Relaxed structures: Fm-3m Au(111) on Fdd2 Au2O3(010)

8 cells of Au(111) on 3 of Au2O3(010), with [3-2-1] along [103]; the film is strained by +4.7% and −0.8% in the plane and −2.5% along its normal. The learned potential PET-MAD placed the film on the substrate, for up to three pairs of terminations. DFT then relaxed up to 6 Å on each side of the interface, with the rest of the substrate held and the rest of the film rigid, and the same atoms of each slab alone.

The interface (Au82O63), relaxed in r2SCAN+rVV10:
145
Lattice="-5.7702 -5.271 0 5.7702 -5.271 0 0 0 46.08" pbc="T T F"
O -0.831 -7.88 6.767
O -2.754 -2.609 6.767
O 1.093 -2.609 6.767
Au 0.563 -9.151 7.281
Au -1.361 -3.88 7.281
Au 2.486 -3.88 7.281
O -3.851 -5.275 7.547
O -0.004 -5.275 7.547
O 3.843 -5.275 7.547
Au -1.159 -6.694 8.285
Au 2.688 -6.694 8.285
Au 0.764 -1.423 8.285
O -2.52 -8.088 8.907
O 1.327 -8.088 8.907
O -0.597 -2.818 8.907
O -5.314 -5.454 9.922
O -1.467 -5.454 9.922
O 2.38 -5.454 9.922
Au -3.895 -4.036 10.405
Au -0.048 -4.036 10.405
Au 3.799 -4.036 10.405
O -0.715 -7.913 10.994
O -2.639 -2.642 10.994
O 1.208 -2.642 10.994
Au -1.95 -6.505 11.566
Au 1.897 -6.505 11.566
Au -0.026 -1.234 11.566
O -3.365 -5.079 12.042
O 0.482 -5.079 12.042
O 4.329 -5.079 12.042
O -2.403 -7.715 13.141
O 1.444 -7.715 13.141
O -0.48 -2.444 13.141
Au -0.983 -9.141 13.611
Au -2.907 -3.87 13.611
Au 0.94 -3.87 13.611
O -5.51 -5.271 14.199
O -1.663 -5.271 14.199
O 2.184 -5.271 14.199
Au -2.907 -6.672 14.787
Au 0.94 -6.672 14.787
Au -0.983 -1.401 14.787
O -0.48 -8.098 15.257
O -2.403 -2.827 15.257
O 1.444 -2.827 15.257
O -3.365 -5.463 16.356
O 0.482 -5.463 16.356
O 4.329 -5.463 16.356
Au -0.022 -9.307 16.827
Au -1.945 -4.037 16.827
Au 1.902 -4.037 16.827
O -2.625 -7.907 17.415
O 1.222 -7.907 17.415
O -0.701 -2.635 17.415
Au -3.868 -6.505 18.002
Au -0.022 -6.505 18.002
Au 3.825 -6.505 18.002
O -5.288 -5.079 18.473
O -1.442 -5.079 18.473
O 2.405 -5.079 18.473
O -0.48 -7.715 19.572
O -2.403 -2.444 19.572
O 1.444 -2.444 19.572
Au 0.94 -9.141 20.042
Au -0.983 -3.87 20.042
Au 2.864 -3.87 20.042
O -3.586 -5.271 20.63
O 0.26 -5.271 20.63
O 4.107 -5.271 20.63
Au -0.983 -6.672 21.217
Au 2.864 -6.672 21.217
Au 0.94 -1.401 21.217
O -2.403 -8.098 21.688
O 1.444 -8.098 21.688
O -0.48 -2.827 21.688
O -5.288 -5.463 22.787
O -1.442 -5.463 22.787
O 2.405 -5.463 22.787
Au -3.877 -4.038 23.267
Au -0.031 -4.041 23.251
Au 3.813 -4.034 23.255
O -0.728 -7.899 23.833
O -2.649 -2.63 23.841
O 1.197 -2.633 23.828
Au -1.961 -6.506 24.432
Au 1.881 -6.508 24.423
Au -0.049 -1.241 24.405
O -3.369 -5.077 24.928
O 0.464 -5.09 24.897
O 4.318 -5.076 24.895
O 1.375 -7.706 25.943
O -0.579 -2.46 25.893
O -2.449 -7.712 25.952
Au -1.056 -9.128 26.485
Au 0.81 -3.85 26.47
Au -3.017 -3.839 26.519
O -5.604 -5.251 27.136
O -1.822 -5.228 27.284
O 1.998 -5.212 27.26
Au -1.174 -1.339 27.62
Au -3.145 -6.651 27.69
Au 0.669 -6.625 27.688
O 1.175 -2.717 28.031
O -2.653 -2.631 28.047
O -0.669 -8.074 28.121
Au -0.881 -5.555 29.752
Au 1.951 -5.481 29.894
Au -2.413 -8.198 30.045
Au -3.89 -5.614 29.986
Au 4.72 -5.562 30.011
Au 0.515 -8.354 30.064
Au -2.405 -3.168 30.092
Au 0.431 -2.962 30.074
Au 0.46 -9.989 32.307
Au -0.966 -7.28 32.268
Au 1.899 -7.303 32.257
Au -2.411 -4.73 32.305
Au 0.441 -4.728 32.251
Au 3.331 -4.688 32.288
Au -0.992 -2.067 32.306
Au 1.915 -2.053 32.319
Au -0.995 -9.018 34.571
Au -2.438 -6.383 34.571
Au 0.448 -6.383 34.571
Au 3.333 -6.383 34.571
Au -3.88 -3.747 34.571
Au -0.995 -3.747 34.571
Au 1.89 -3.747 34.571
Au 0.448 -1.112 34.571
Au -2.437 -8.117 36.874
Au 0.448 -8.117 36.874
Au -3.88 -5.481 36.874
Au -0.995 -5.481 36.874
Au 1.89 -5.481 36.874
Au 4.775 -5.481 36.874
Au -2.437 -2.846 36.874
Au 0.448 -2.846 36.874
Au 0.449 -9.854 39.228
Au -0.993 -7.218 39.228
Au 1.892 -7.218 39.228
Au -2.436 -4.582 39.228
Au 0.449 -4.582 39.228
Au 3.334 -4.582 39.228
Au -0.993 -1.947 39.228
Au 1.892 -1.947 39.228

The strained slab of Fm-3m Au(111) alone (Au40), relaxed in r2SCAN+rVV10:
40
Lattice="-5.7702 -5.271 0 5.7702 -5.271 0 0 0 22.4" pbc="T T F"
Au -2.409 -8.278 6.547
Au 0.475 -8.272 6.545
Au -3.853 -5.638 6.547
Au -0.968 -5.641 6.544
Au 1.919 -5.638 6.545
Au 4.802 -5.644 6.546
Au -2.411 -3.009 6.545
Au 0.477 -3.004 6.548
Au 0.472 -9.982 8.893
Au -0.972 -7.349 8.895
Au 1.913 -7.344 8.895
Au -2.411 -4.713 8.894
Au 0.473 -4.713 8.895
Au 3.359 -4.713 8.894
Au -0.971 -2.078 8.895
Au 1.915 -2.075 8.895
Au -0.971 -9.056 11.199
Au -2.414 -6.421 11.199
Au 0.471 -6.421 11.199
Au 3.357 -6.421 11.199
Au -3.856 -3.785 11.199
Au -0.971 -3.785 11.199
Au 1.914 -3.785 11.199
Au 0.471 -1.15 11.199
Au -2.414 -8.155 13.502
Au 0.472 -8.155 13.502
Au -3.856 -5.519 13.502
Au -0.971 -5.519 13.502
Au 1.914 -5.519 13.502
Au 4.799 -5.519 13.502
Au -2.414 -2.884 13.502
Au 0.472 -2.884 13.502
Au 0.473 -9.892 15.856
Au -0.969 -7.256 15.856
Au 1.916 -7.256 15.856
Au -2.412 -4.62 15.856
Au 0.473 -4.62 15.856
Au 3.358 -4.62 15.856
Au -0.97 -1.985 15.856
Au 1.916 -1.985 15.856
